Relaxed point defects in Sr9Tl10O14 (C2/m)

Each is one defect in a periodic cell, named by the atoms that it adds and removes. Nearby atoms may have rearranged, and its site needn't be the most stable one. Unless it was free, the lattice is the bulk crystal's, which may come from another functional.

Sr in place of one O atom (O41Sr28Tl30, charge +3, atomic moments summing to 0.4 μB), loosely relaxed in r2SCAN+rVV10:
99
Lattice="0 -10.7172 0 11.6126 -5.3586 0.08 -3.0749 0 15.7874" pbc="T T T"
O 2.465 -10.715 0.697
O 2.456 -7.136 0.69
O 2.457 -3.578 0.695
Tl 8.659 -14.3 1.01
Tl 8.677 -10.714 1.046
Tl 8.66 -7.132 1.01
Tl 4.916 -7.16 1.336
Tl 4.917 -3.569 1.341
Tl 4.947 -10.721 1.395
O 11.171 -14.286 1.743
O 11.185 -10.719 1.739
O 11.171 -7.151 1.742
Sr 1.892 -5.36 2.346
Sr 1.986 -8.934 2.402
Sr 1.985 -1.784 2.403
O 4.387 -12.537 3.177
O 4.388 -8.9 3.176
Tl 10.621 -12.534 3.422
Tl 10.617 -8.901 3.422
Tl 10.603 -5.357 3.431
Tl 6.79 -12.646 3.778
Tl 6.794 -8.793 3.782
Tl 7.044 -5.361 4.048
O 1.415 -10.72 4.139
O 1.541 -7.132 4.108
O 1.539 -3.591 4.108
Sr 3.866 -10.718 4.886
Sr 3.911 -7.229 4.974
Sr 3.908 -3.491 4.975
O 6.188 -10.719 5.641
O 6.318 -7.147 5.658
O 6.316 -3.568 5.653
Tl 8.428 -10.73 5.762
Sr 1.033 -5.362 5.786
Sr 0.829 -8.935 5.905
Sr 0.826 -1.785 5.902
Tl 8.887 -14.284 6.604
O 3.31 -12.528 6.618
O 3.31 -8.908 6.615
Tl 8.883 -7.155 6.606
O 3.347 -5.359 6.568
Sr 5.859 -12.517 7.4
Sr 5.861 -8.921 7.401
Sr 5.822 -5.358 7.387
O 0.408 -7.085 7.509
O 0.407 -3.634 7.506
O 0.522 -10.718 7.605
Sr -1.316 -5.353 7.996
O 8.267 -12.403 8.187
O 8.268 -9.023 8.192
O 8.139 -5.355 8.169
Sr 2.832 -10.717 8.392
Sr 2.745 -7.127 8.417
Sr 2.741 -3.59 8.418
O 5.346 -7.162 9.144
O 5.346 -3.559 9.143
O 5.318 -10.719 9.151
Tl -0.212 -8.92 9.178
Tl -0.218 -1.786 9.176
Sr 7.807 -14.281 9.853
Sr 7.61 -10.715 9.926
Sr 7.806 -7.147 9.852
O 2.335 -12.513 10.113
O 2.331 -8.923 10.111
O 2.463 -5.359 10.166
Tl 0.213 -5.364 10.586
Sr 4.728 -12.506 10.874
Sr 4.727 -8.931 10.874
Sr 4.786 -5.36 10.867
O 7.174 -12.509 11.63
O 7.173 -8.918 11.631
O 7.229 -5.353 11.611
Tl 1.707 -10.718 11.807
Tl 1.932 -7.372 12.03
Tl 1.929 -3.346 12.03
Tl -1.977 -10.721 12.319
Tl -2.044 -7.193 12.359
Tl -2.044 -3.529 12.357
O 4.25 -10.719 12.604
O 4.25 -7.171 12.593
O 4.25 -3.554 12.593
Sr 6.644 -14.297 13.35
Sr 6.637 -10.718 13.371
Sr 6.644 -7.136 13.351
O -2.569 -8.939 14.04
O -2.562 -5.357 14.028
O -2.57 -1.78 14.036
Tl 3.718 -12.448 14.399
Tl 3.719 -8.983 14.401
Tl 3.687 -5.355 14.365
Tl -0.045 -8.95 14.732
Tl -0.075 -5.361 14.7
Tl -0.042 -1.775 14.737
O 6.165 -12.508 15.073
O 6.166 -8.931 15.071
O 6.161 -5.36 15.062
Sr -3.032 -10.718 15.739
Sr -3.041 -7.158 15.726
Sr -3.04 -3.561 15.724

Sr in place of one O atom (O41Sr28Tl30, charge +1, atomic moments summing to 0.4 μB), relaxed in r2SCAN+rVV10:
99
Lattice="0 -10.7172 0 11.6126 -5.3586 0.08 -3.0749 0 15.7874" pbc="T T T"
O 2.426 -7.133 0.766
O 2.389 -3.536 0.767
O 2.41 -10.732 0.851
Tl 8.779 -14.43 1.007
Sr 8.779 -6.984 0.994
Tl 6.883 -9.323 1.126
Tl 8.749 -11.508 1.331
Tl 4.868 -6.899 1.443
Tl 4.902 -3.531 1.516
Tl 4.609 -10.876 1.634
O 11.057 -7.066 1.665
O 11.241 -14.302 1.755
O 11.182 -10.715 1.77
Sr 1.963 -8.881 2.516
Sr 1.924 -5.336 2.484
Sr 1.798 -1.814 2.518
O 4.174 -12.47 3.277
O 4.325 -8.933 3.27
O 4.313 -5.275 3.302
Tl 10.603 -12.58 3.543
Tl 10.499 -9.013 3.45
Tl 10.59 -5.298 3.493
Tl 6.849 -12.477 4.031
Tl 6.823 -5.305 3.98
O 1.314 -10.693 4.22
Tl 6.824 -8.891 4.158
O 1.443 -7.119 4.233
O 1.287 -3.569 4.221
Sr 3.864 -7.11 4.948
Sr 3.808 -10.679 4.985
Sr 3.809 -3.534 4.972
O 6.216 -10.659 5.734
O 6.271 -7.097 5.718
O 6.247 -3.561 5.663
Sr 0.814 -8.89 6
Sr 0.81 -5.341 5.983
Sr 0.766 -1.763 6
Tl 8.825 -14.25 6.569
Tl 8.826 -10.666 6.599
Tl 8.814 -7.099 6.565
O 3.231 -12.467 6.674
O 3.251 -8.885 6.677
O 3.254 -5.318 6.673
Sr 5.773 -12.464 7.389
Sr 5.766 -8.883 7.419
Sr 5.774 -5.308 7.388
O 0.469 -10.682 7.668
O 0.471 -7.11 7.673
O 0.472 -3.547 7.671
O 8.098 -12.437 8.137
O 8.099 -5.294 8.138
O 8.096 -8.882 8.154
Sr 2.779 -10.676 8.439
Sr 2.785 -7.094 8.437
Sr 2.781 -3.526 8.444
O 5.314 -10.682 9.154
O 5.331 -7.083 9.155
Tl -0.257 -5.308 9.233
O 5.321 -3.51 9.156
Tl -0.233 -8.884 9.25
Tl -0.226 -1.741 9.261
Sr 7.788 -14.218 9.812
Sr 7.805 -7.078 9.799
Sr 7.767 -10.661 9.855
O 2.303 -12.45 10.139
O 2.301 -8.883 10.13
O 2.307 -5.309 10.144
Sr 4.738 -8.882 10.811
Sr 4.741 -5.286 10.844
Sr 4.723 -12.439 10.879
O 7.208 -12.415 11.62
O 7.231 -8.868 11.584
O 7.256 -5.26 11.561
Tl 1.725 -10.661 11.831
Tl 1.695 -7.051 11.805
Tl 1.736 -3.518 11.856
Tl -1.888 -10.645 12.32
Tl -1.96 -7.056 12.349
Tl -1.921 -3.552 12.345
O 4.295 -10.635 12.54
O 4.339 -7.076 12.476
O 4.297 -3.523 12.576
Sr 6.727 -14.171 13.238
Sr 6.767 -7.1 13.166
Sr 6.62 -10.597 13.409
O -2.534 -8.907 14.038
Tl 3.673 -8.745 14.022
O -2.583 -5.313 14.042
O -2.521 -1.727 14.044
Tl 3.722 -12.426 14.327
Tl 3.749 -5.249 14.259
Tl 0.038 -8.844 14.806
Tl -0.02 -5.288 14.817
Tl -0.022 -1.822 14.797
O 6.233 -12.511 14.942
O 6.167 -8.533 15.002
Sr -2.859 -10.663 15.741
Sr -3.004 -7.124 15.744
Sr 8.527 -8.919 15.817

Sr in place of one Tl atom (O42Sr28Tl29, charge +1), loosely relaxed in r2SCAN+rVV10:
99
Lattice="0 -10.7172 0 11.6126 -5.3586 0.08 -3.0749 0 15.7874" pbc="T T T"
Sr 11.591 -5.359 0.095
O 2.391 -7.17 0.721
O 2.391 -3.54 0.717
O 2.385 -10.715 0.762
Tl 8.609 -14.301 1.057
Tl 8.604 -10.723 1.054
Tl 8.608 -7.142 1.059
Tl 4.911 -10.717 1.517
Tl 4.923 -7.148 1.518
Tl 4.922 -3.569 1.518
O 11.116 -14.286 1.787
O 11.128 -10.719 1.773
O 11.116 -7.152 1.788
Sr 1.925 -8.931 2.476
Sr 1.934 -5.357 2.455
Sr 1.925 -1.786 2.475
O 4.322 -12.504 3.236
O 4.322 -8.928 3.235
O 4.321 -5.358 3.229
Tl 10.555 -12.495 3.488
Tl 10.554 -8.938 3.488
Tl 10.549 -5.358 3.495
Tl 6.879 -12.503 4.02
Tl 6.878 -8.929 4.021
Tl 6.879 -5.359 4.025
O 1.389 -10.72 4.205
O 1.391 -7.138 4.198
O 1.39 -3.584 4.199
Sr 3.868 -10.717 4.934
Sr 3.862 -7.143 4.942
Sr 3.861 -3.576 4.942
O 6.271 -10.718 5.718
O 6.27 -7.142 5.721
O 6.269 -3.576 5.72
Sr 0.825 -8.932 5.949
Sr 0.831 -5.362 5.967
Sr 0.825 -1.791 5.95
Tl 8.804 -14.301 6.623
Tl 8.816 -10.723 6.631
Tl 8.806 -7.145 6.625
O 3.264 -12.506 6.671
O 3.263 -8.926 6.673
O 3.259 -5.358 6.686
Sr 5.782 -12.507 7.412
Sr 5.783 -8.933 7.411
Sr 5.773 -5.361 7.423
O 0.477 -10.719 7.635
O 0.475 -7.158 7.66
O 0.475 -3.565 7.66
O 8.086 -12.504 8.213
O 8.087 -8.932 8.214
O 8.08 -5.36 8.218
Sr 2.796 -10.717 8.416
Sr 2.78 -7.153 8.457
Sr 2.781 -3.562 8.456
O 5.296 -10.72 9.195
Tl -0.292 -8.922 9.172
O 5.291 -7.148 9.206
Tl -0.281 -5.357 9.217
O 5.293 -3.575 9.207
Tl -0.29 -1.79 9.172
Sr 7.755 -14.284 9.887
Sr 7.741 -10.718 9.891
Sr 7.754 -7.151 9.888
O 2.262 -12.451 10.206
O 2.262 -8.987 10.207
O 2.308 -5.359 10.174
Sr 4.704 -12.513 10.9
Sr 4.703 -8.925 10.902
Sr 4.719 -5.36 10.918
O 7.144 -12.501 11.656
O 7.142 -8.936 11.655
O 7.262 -5.36 11.679
Sr 1.697 -10.719 11.836
Tl 1.706 -7.113 11.845
Tl 1.703 -3.609 11.845
Tl -2.009 -10.72 12.422
Tl -2.036 -7.135 12.381
Tl -2.039 -3.583 12.382
O 4.071 -10.72 12.587
O 4.234 -7.139 12.615
O 4.234 -3.581 12.612
Sr 6.62 -14.295 13.393
Sr 6.568 -10.721 13.375
Sr 6.621 -7.146 13.392
O -2.591 -8.939 14.085
O -2.634 -5.357 14.065
O -2.593 -1.776 14.087
Tl 3.65 -12.546 14.374
Tl 3.649 -8.892 14.375
Tl 3.639 -5.359 14.353
Tl -0.102 -8.931 14.847
Tl -0.084 -5.357 14.799
Tl -0.102 -1.779 14.844
O 6.106 -12.507 15.074
O 6.104 -8.938 15.074
O 6.126 -5.365 15.092
Sr 8.508 -12.504 15.857
Sr 8.507 -8.931 15.858

Tl in place of one O atom (O41Sr27Tl31, charge +1), relaxed in r2SCAN+rVV10:
99
Lattice="0 -10.7172 0 11.6126 -5.3586 0.08 -3.0749 0 15.7874" pbc="T T T"
Sr 11.592 -12.505 0.093
Sr 11.591 -8.929 0.093
Sr 11.588 -5.357 0.094
O 2.389 -10.717 0.768
O 2.394 -7.144 0.766
O 2.393 -3.57 0.765
Tl 8.597 -14.293 1.031
Tl 8.583 -10.718 1.015
Tl 8.594 -7.145 1.031
Tl 4.897 -10.719 1.48
Tl 4.904 -7.149 1.482
Tl 4.904 -3.576 1.482
O 11.118 -14.286 1.813
O 11.117 -10.718 1.8
O 11.117 -7.149 1.812
Sr 1.938 -8.932 2.446
Sr 1.937 -1.786 2.447
Sr 1.936 -5.358 2.469
O 4.325 -12.502 3.237
O 4.324 -8.931 3.238
O 4.338 -5.356 3.239
Tl 10.535 -12.48 3.467
Tl 10.534 -8.947 3.467
Tl 10.546 -5.358 3.496
Tl 6.825 -12.453 3.965
Tl 6.826 -8.982 3.965
Tl 6.862 -5.356 3.969
O 1.39 -10.725 4.222
O 1.419 -7.145 4.195
O 1.415 -3.577 4.197
Sr 3.848 -10.719 4.931
Sr 3.892 -7.134 4.932
Sr 3.888 -3.581 4.934
O 6.242 -10.718 5.712
O 6.266 -7.164 5.73
O 6.259 -3.555 5.727
Sr 0.85 -8.83 5.83
Sr 0.845 -1.899 5.842
Sr 0.812 -5.361 5.978
Tl 8.706 -14.047 6.402
Tl 8.71 -7.39 6.408
O 3.196 -12.459 6.672
Tl 8.833 -10.72 6.662
O 3.202 -8.973 6.668
O 3.347 -5.357 6.662
Sr 5.739 -12.49 7.415
Sr 5.738 -8.948 7.416
Sr 5.848 -5.359 7.422
O 0.572 -7.163 7.531
O 0.566 -3.569 7.552
Tl -1.089 -10.716 7.924
O 8.055 -12.471 8.199
O 8.053 -8.961 8.195
O 8.229 -5.356 8.241
Sr 2.816 -7.133 8.427
Sr 2.819 -3.584 8.428
Sr 2.767 -10.714 8.48
O 5.185 -10.718 9.177
O 5.327 -7.142 9.184
O 5.326 -3.577 9.186
Tl -0.34 -8.253 9.385
Tl -0.306 -2.423 9.426
Tl -0.094 -5.337 9.654
Sr 7.741 -14.26 9.906
Sr 7.721 -10.716 9.916
Sr 7.744 -7.172 9.904
O 2.259 -12.513 10.11
O 2.268 -8.918 10.111
O 2.312 -5.359 10.165
Sr 4.663 -12.508 10.928
Sr 4.667 -8.925 10.927
Sr 4.703 -5.36 10.916
O 7.142 -12.495 11.639
O 7.144 -8.937 11.639
O 7.163 -5.357 11.636
Tl 1.61 -10.713 11.795
Tl 1.72 -7.182 11.911
Tl 1.721 -3.545 11.929
Tl -2.03 -10.721 12.391
Tl -2.029 -7.147 12.445
Tl -2.034 -3.578 12.446
O 4.208 -10.718 12.612
O 4.229 -7.144 12.615
O 4.232 -3.576 12.615
Sr 6.609 -14.293 13.388
Sr 6.596 -10.72 13.392
Sr 6.609 -7.146 13.387
O -2.616 -8.938 14.107
O -2.638 -5.359 14.131
O -2.617 -1.775 14.11
Tl 3.613 -12.49 14.345
Tl 3.612 -8.943 14.343
Tl 3.626 -5.361 14.35
Tl -0.093 -8.937 14.806
Tl -0.099 -5.36 14.813
Tl -0.094 -1.783 14.805
O 6.12 -12.511 15.092
O 6.119 -8.93 15.09
O 6.121 -5.363 15.089

Tl in place of one O atom (O41Sr27Tl31, charge +3), relaxed in r2SCAN+rVV10:
99
Lattice="0 -10.7172 0 11.6126 -5.3586 0.08 -3.0749 0 15.7874" pbc="T T T"
O 2.407 -10.715 0.763
O 2.414 -7.144 0.756
O 2.413 -3.568 0.757
Tl 8.607 -10.719 1.027
Tl 8.627 -14.289 1.051
Tl 8.625 -7.148 1.05
Tl 4.898 -10.719 1.452
Tl 4.927 -7.148 1.468
Tl 4.926 -3.573 1.468
O 11.15 -14.284 1.791
O 11.148 -10.719 1.795
O 11.149 -7.154 1.792
Sr 1.957 -8.927 2.441
Sr 1.956 -1.788 2.442
Sr 1.969 -5.358 2.46
O 4.348 -12.497 3.244
O 4.348 -8.935 3.243
O 4.381 -5.357 3.243
Tl 10.554 -12.487 3.437
Tl 10.551 -8.947 3.439
Tl 10.565 -5.359 3.473
Tl 6.814 -12.43 3.921
Tl 6.814 -9.006 3.924
Tl 6.901 -5.361 3.931
O 1.461 -7.132 4.225
O 1.458 -3.59 4.226
O 1.368 -10.721 4.274
Sr 3.841 -10.717 4.927
Sr 3.935 -7.133 4.926
Sr 3.935 -3.584 4.927
O 6.235 -10.717 5.71
Sr 0.87 -8.794 5.835
O 6.332 -7.174 5.76
O 6.334 -3.544 5.756
Sr 0.871 -1.929 5.838
Sr 0.864 -5.362 5.958
Tl 8.635 -13.963 6.381
Tl 8.633 -7.466 6.387
Tl 8.766 -10.717 6.622
O 3.182 -12.473 6.68
O 3.183 -8.961 6.679
O 3.345 -5.357 6.661
Sr 5.712 -12.485 7.422
Sr 5.711 -8.952 7.424
Sr 5.853 -5.359 7.445
Tl -1.279 -10.713 7.713
O 0.506 -7.142 7.679
O 0.506 -3.583 7.681
O 8.021 -12.472 8.177
O 8.02 -8.958 8.177
O 8.217 -5.357 8.333
Sr 2.832 -7.116 8.434
Sr 2.832 -3.603 8.436
Sr 2.802 -10.719 8.467
O 5.153 -10.718 9.185
O 5.301 -7.146 9.192
Tl -0.215 -5.36 9.223
O 5.301 -3.573 9.192
Tl -0.125 -8.539 9.58
Tl -0.129 -2.178 9.576
Sr 7.702 -14.238 9.939
Sr 7.687 -10.715 9.91
Sr 7.702 -7.192 9.94
O 2.196 -12.52 10.093
O 2.2 -8.917 10.093
O 2.284 -5.362 10.154
Sr 4.635 -12.509 10.945
Sr 4.635 -8.925 10.945
Sr 4.699 -5.359 10.929
O 7.101 -12.485 11.641
O 7.101 -8.944 11.643
O 7.138 -5.357 11.648
Tl 1.66 -10.716 11.934
Tl 1.738 -7.069 11.957
Tl 1.737 -3.648 11.956
Tl -2.054 -10.717 12.368
Tl -2.051 -7.138 12.389
Tl -2.054 -3.576 12.388
O 4.162 -10.719 12.62
O 4.173 -7.138 12.623
O 4.174 -3.581 12.622
Sr 6.586 -14.287 13.396
Sr 6.573 -10.717 13.391
Sr 6.584 -7.148 13.397
O -2.604 -5.354 14.045
O -2.608 -8.922 14.054
O -2.608 -1.791 14.055
Tl 3.616 -12.499 14.396
Tl 3.616 -8.933 14.396
Tl 3.648 -5.356 14.42
Tl -0.089 -8.928 14.795
Tl -0.078 -5.356 14.814
Tl -0.089 -1.787 14.794
O 6.126 -12.506 15.103
O 6.126 -8.934 15.104
O 6.13 -5.36 15.098
Sr -3.071 -7.141 15.774
Sr -3.071 -3.575 15.775
Sr 8.538 -5.359 15.857

Tl in place of one O atom (O41Sr27Tl31, charge -1), loosely relaxed in r2SCAN+rVV10:
99
Lattice="0 -10.7172 0 11.6126 -5.3586 0.08 -3.0749 0 15.7874" pbc="T T T"
Sr 11.604 -12.514 0.087
Sr 11.593 -8.92 0.097
Sr 11.606 -5.359 0.094
O 2.381 -10.717 0.795
O 2.375 -7.158 0.811
O 2.372 -3.551 0.806
Tl 8.59 -14.303 1.003
Tl 8.578 -10.719 0.989
Tl 8.583 -7.127 0.997
Tl 4.899 -10.709 1.527
Tl 4.882 -7.147 1.51
Tl 4.882 -3.574 1.505
O 11.097 -14.29 1.793
O 11.102 -10.724 1.769
O 11.098 -7.139 1.804
Sr 1.893 -8.94 2.48
Sr 1.891 -5.356 2.468
Sr 1.896 -1.771 2.481
O 4.273 -12.497 3.249
O 4.273 -5.355 3.243
O 4.267 -8.929 3.25
Tl 10.493 -8.946 3.444
Tl 10.5 -12.486 3.45
Tl 10.494 -5.353 3.521
Tl 6.833 -12.49 3.987
Tl 6.847 -8.934 3.999
Tl 6.813 -5.362 4.019
O 1.342 -7.141 4.206
O 1.347 -3.578 4.206
O 1.361 -10.717 4.264
Sr 3.84 -10.713 4.945
Sr 3.83 -7.134 4.939
Sr 3.833 -3.575 4.939
O 6.243 -10.717 5.727
O 6.156 -7.141 5.693
O 6.161 -3.564 5.688
Sr 0.81 -8.814 5.911
Sr 0.82 -1.906 5.906
Sr 0.791 -5.356 5.983
Tl 8.797 -14.02 6.403
Tl 8.849 -7.501 6.361
Tl 8.778 -10.74 6.605
O 3.179 -12.46 6.681
O 3.18 -8.965 6.676
O 3.287 -5.351 6.658
Sr 5.748 -12.508 7.415
Sr 5.753 -8.921 7.407
Sr 5.843 -5.353 7.4
O 0.535 -7.103 7.62
O 0.535 -3.612 7.618
Tl -1.083 -10.777 7.825
O 8.047 -12.455 8.215
O 8.048 -8.976 8.207
O 8.158 -5.297 8.212
Sr 2.808 -7.124 8.435
Sr 2.798 -3.585 8.449
Sr 2.774 -10.713 8.486
O 5.2 -10.713 9.161
O 5.336 -7.133 9.176
O 5.329 -3.575 9.184
Tl -0.239 -5.385 9.32
Tl -0.21 -8.531 9.588
Tl -0.231 -2.257 9.63
Sr 7.799 -7.145 9.848
Sr 7.792 -14.253 9.88
Sr 7.743 -10.706 9.902
O 2.355 -12.484 10.125
O 2.348 -8.933 10.116
O 2.303 -5.367 10.139
Sr 4.707 -12.512 10.924
Sr 4.708 -8.915 10.918
Sr 4.722 -5.354 10.91
O 7.188 -12.488 11.636
O 7.187 -8.919 11.626
O 7.218 -5.353 11.616
Tl 1.674 -10.721 11.795
Tl 1.617 -7.097 11.868
Tl 1.602 -3.643 11.876
Tl -1.959 -10.727 12.369
Tl -1.962 -7.11 12.423
Tl -1.989 -3.618 12.427
O 4.246 -10.712 12.602
O 4.295 -7.141 12.608
O 4.311 -3.573 12.616
Sr 6.667 -14.294 13.366
Sr 6.633 -10.716 13.381
Sr 6.659 -7.135 13.363
O -2.561 -8.949 14.106
O -2.574 -1.776 14.117
O -2.63 -5.352 14.192
Tl 3.639 -12.522 14.304
Tl 3.636 -8.915 14.303
Tl 3.614 -5.357 14.28
Tl -0.076 -8.936 14.83
Tl -0.087 -1.782 14.826
Tl -0.083 -5.359 14.858
O 6.144 -12.516 15.068
O 6.137 -8.919 15.067
O 6.162 -5.356 15.076

Tl in place of one O atom (O41Sr27Tl31, charge -3), loosely relaxed in r2SCAN+rVV10:
99
Lattice="0 -10.7172 0 11.6126 -5.3586 0.08 -3.0749 0 15.7874" pbc="T T T"
Sr 0.002 -7.153 0.017
Sr 0.009 -3.557 0.003
O 2.397 -10.716 0.803
O 2.382 -7.166 0.82
O 2.383 -3.545 0.821
Tl 8.588 -14.313 0.975
Tl 8.59 -10.716 0.973
Tl 8.611 -7.113 0.971
Tl 4.89 -10.71 1.531
Tl 4.865 -7.145 1.489
Tl 4.858 -3.579 1.492
O 11.104 -14.301 1.803
O 11.11 -10.706 1.768
O 11.11 -7.129 1.794
Sr 1.889 -8.945 2.48
Sr 1.886 -5.358 2.464
Sr 1.893 -1.769 2.481
O 4.253 -5.357 3.246
O 4.254 -12.496 3.257
O 4.246 -8.941 3.254
Tl 10.491 -8.936 3.448
Tl 10.476 -12.488 3.452
Tl 10.49 -5.358 3.515
Tl 6.831 -12.514 4.014
Tl 6.847 -8.902 4.018
Tl 6.788 -5.363 4.023
O 1.329 -7.159 4.193
O 1.334 -3.569 4.193
O 1.356 -10.72 4.252
Sr 3.789 -7.142 4.934
Sr 3.791 -3.577 4.936
Sr 3.816 -10.716 4.956
O 6.213 -10.72 5.723
O 6.099 -7.149 5.673
O 6.106 -3.571 5.671
Sr 0.784 -8.831 5.938
Sr 0.789 -1.896 5.937
Sr 0.756 -5.366 5.958
Tl 8.819 -14.115 6.482
Tl 8.839 -7.349 6.483
Tl 8.741 -10.719 6.577
O 3.171 -12.478 6.678
O 3.168 -8.958 6.677
O 3.22 -5.358 6.651
Sr 5.723 -12.517 7.412
Sr 5.721 -8.922 7.409
Sr 5.726 -5.361 7.383
O 0.492 -7.086 7.592
O 0.49 -3.645 7.582
Tl -0.943 -10.724 7.978
O 7.99 -5.346 8.113
O 8.021 -12.46 8.186
O 8.014 -8.969 8.187
Sr 2.759 -10.721 8.525
Sr 2.746 -7.148 8.475
Sr 2.742 -3.568 8.475
O 5.254 -10.719 9.161
O 5.28 -7.142 9.167
O 5.287 -3.579 9.17
Tl -0.264 -5.365 9.295
Tl -0.276 -8.491 9.711
Tl -0.308 -2.244 9.7
Sr 7.787 -14.303 9.824
Sr 7.776 -7.122 9.817
Sr 7.769 -10.709 9.884
O 2.32 -5.359 10.145
O 2.482 -12.475 10.182
O 2.46 -8.965 10.171
Sr 4.769 -12.519 10.926
Sr 4.753 -8.919 10.927
Sr 4.713 -5.358 10.907
O 7.229 -12.495 11.626
O 7.216 -8.929 11.619
O 7.21 -5.352 11.595
Tl 1.738 -10.734 11.821
Tl 1.602 -7.096 11.866
Tl 1.612 -3.608 11.858
Tl -1.854 -10.732 12.306
Tl -1.952 -7.105 12.404
Tl -1.931 -3.611 12.39
O 4.305 -10.718 12.62
O 4.356 -7.139 12.622
O 4.365 -3.579 12.619
Sr 6.713 -7.133 13.345
Sr 6.715 -14.301 13.352
Sr 6.673 -10.715 13.384
O -2.547 -8.914 14.125
O -2.55 -1.784 14.119
O -2.641 -5.367 14.213
Tl 3.651 -12.539 14.294
Tl 3.656 -8.902 14.293
Tl 3.623 -5.349 14.255
Tl -0.074 -8.937 14.792
Tl -0.073 -5.354 14.806
Tl -0.066 -1.777 14.794
O 6.176 -12.518 15.069
O 6.177 -8.911 15.067
O 6.217 -5.362 15.068
Sr -3.048 -10.713 15.779

Tl in place of one O atom (O41Sr27Tl31, charge +2, atomic moments summing to 0.5 μB), relaxed in r2SCAN+rVV10:
99
Lattice="0 -10.7172 0 11.6126 -5.3586 0.08 -3.0749 0 15.7874" pbc="T T T"
Sr 11.599 -12.507 0.08
Sr 11.599 -8.929 0.079
Sr 11.597 -5.359 0.082
O 2.392 -10.717 0.771
O 2.398 -7.146 0.766
O 2.398 -3.568 0.765
Tl 8.611 -14.291 1.041
Tl 8.592 -10.719 1.018
Tl 8.609 -7.147 1.038
Tl 4.897 -10.722 1.468
Tl 4.914 -7.152 1.476
Tl 4.913 -3.57 1.476
O 11.131 -14.286 1.803
O 11.132 -10.718 1.792
O 11.128 -7.151 1.802
Sr 1.942 -8.93 2.449
Sr 1.951 -5.358 2.466
Sr 1.938 -1.787 2.451
O 4.329 -12.496 3.24
O 4.333 -8.938 3.242
O 4.359 -5.357 3.236
Tl 10.541 -12.481 3.448
Tl 10.537 -8.946 3.448
Tl 10.548 -5.358 3.488
Tl 6.821 -12.44 3.942
Tl 6.822 -9.001 3.941
Tl 6.888 -5.354 3.954
O 1.441 -7.141 4.215
O 1.43 -3.58 4.218
O 1.365 -10.724 4.266
Sr 3.838 -10.719 4.933
Sr 3.923 -7.132 4.923
Sr 3.913 -3.583 4.924
O 6.235 -10.717 5.709
O 6.31 -7.17 5.745
O 6.289 -3.551 5.734
Sr 0.857 -8.804 5.846
Sr 0.85 -1.922 5.857
Sr 0.851 -5.364 5.957
Tl 8.688 -13.99 6.377
Tl 8.678 -7.432 6.395
Tl 8.804 -10.719 6.642
O 3.182 -12.472 6.676
O 3.19 -8.96 6.672
O 3.352 -5.356 6.657
Sr 5.731 -12.487 7.415
Sr 5.729 -8.952 7.418
Sr 5.864 -5.356 7.428
O 0.542 -7.123 7.631
O 0.531 -3.612 7.638
Tl -1.181 -10.727 7.831
O 8.04 -12.466 8.188
O 8.038 -8.958 8.183
O 8.23 -5.349 8.292
Sr 2.844 -7.119 8.427
Sr 2.836 -3.593 8.434
Sr 2.784 -10.718 8.47
O 5.165 -10.716 9.18
O 5.319 -7.143 9.186
O 5.316 -3.574 9.187
Tl -0.154 -5.354 9.312
Tl -0.184 -8.434 9.513
Tl -0.197 -2.293 9.556
Sr 7.723 -14.241 9.921
Sr 7.701 -10.713 9.912
Sr 7.726 -7.183 9.921
O 2.228 -12.511 10.099
O 2.215 -8.913 10.091
O 2.292 -5.361 10.147
Sr 4.648 -12.509 10.937
Sr 4.644 -8.923 10.935
Sr 4.703 -5.356 10.921
O 7.12 -12.487 11.641
O 7.114 -8.939 11.639
O 7.151 -5.356 11.642
Tl 1.637 -10.716 11.87
Tl 1.731 -7.095 11.936
Tl 1.721 -3.618 11.935
Tl -2.045 -10.721 12.38
Tl -2.041 -7.139 12.417
Tl -2.045 -3.585 12.419
O 4.178 -10.716 12.613
O 4.198 -7.137 12.618
O 4.207 -3.578 12.62
Sr 6.6 -14.288 13.392
Sr 6.581 -10.718 13.392
Sr 6.596 -7.147 13.392
O -2.608 -8.934 14.078
O -2.625 -5.364 14.096
O -2.612 -1.78 14.08
Tl 3.609 -12.499 14.367
Tl 3.609 -8.936 14.369
Tl 3.636 -5.352 14.388
Tl -0.091 -8.934 14.807
Tl -0.088 -5.36 14.818
Tl -0.092 -1.784 14.806
O 6.119 -12.509 15.096
O 6.12 -8.932 15.095
O 6.123 -5.36 15.091
